Relaxed structures: Ag9In4 with Au on 7 of 36 Ag sites and Ga on 5 of 16 In sites

The cell and atoms relaxed within their starting symmetry. The learned potential PET-MAD chose the sites of any additives.

The crystal (Ag29Au7Ga5In11), relaxed in r2SCAN:
52
Lattice="9.8117 0.021 0.0373 0.0209 9.839 -0.014 0.037 -0.0137 9.8771" pbc="T T T"
Ag 0.02 6.3 0.026
Ag 6.364 9.821 0.017
Ag 0.077 3.506 0.053
In 3.046 3.111 0.287
In 6.804 6.79 0.382
Ag 1.107 1.023 1.02
Ag 8.843 8.798 1.085
Ag 4.955 4.849 1.493
Ag 8.121 1.677 1.75
Ag 1.758 8.129 1.715
Au 1.961 5.228 1.839
Ag 5.221 1.838 1.853
Au 7.913 4.588 1.869
Au 4.706 8.07 1.907
In 0.343 3.152 2.978
In 3.052 0.368 3.12
In 9.481 6.779 3.11
In 6.882 9.492 3.2
Ag 6.497 6.464 3.408
Ag 3.426 3.345 3.46
Ag 0.065 9.826 3.507
Ga 3.682 6.288 3.631
Ga 6.227 3.652 3.744
Au 8.115 1.927 4.703
Au 1.915 8.028 4.684
Ag 1.5 5.077 4.783
Ag 4.998 1.433 4.902
Ag 8.457 4.903 5.043
Ag 4.976 8.357 5.025
Ag 1.61 1.942 5.199
Ag 7.903 7.812 5.444
Ga 5.907 5.919 5.997
In 3.561 3.685 6.375
Ag 9.836 9.795 6.359
Ag 6.513 3.329 6.567
Ga 0.369 6.983 6.643
Ag 3.238 6.557 6.728
In 3.147 9.612 6.772
In 6.803 0.353 6.853
Ga 9.279 2.868 6.928
Au 1.161 4.729 7.615
Ag 8.074 5.313 7.895
Ag 5.384 7.929 7.949
Ag 1.697 1.802 8.088
Au 4.69 1.824 8.162
Ag 8.263 8.132 8.233
Ag 5.146 5.039 8.477
Ag 1.191 8.722 8.757
Ag 8.878 1.021 8.885
In 6.895 3.051 9.52
In 3.142 6.69 9.574
Ag 3.601 9.747 9.854
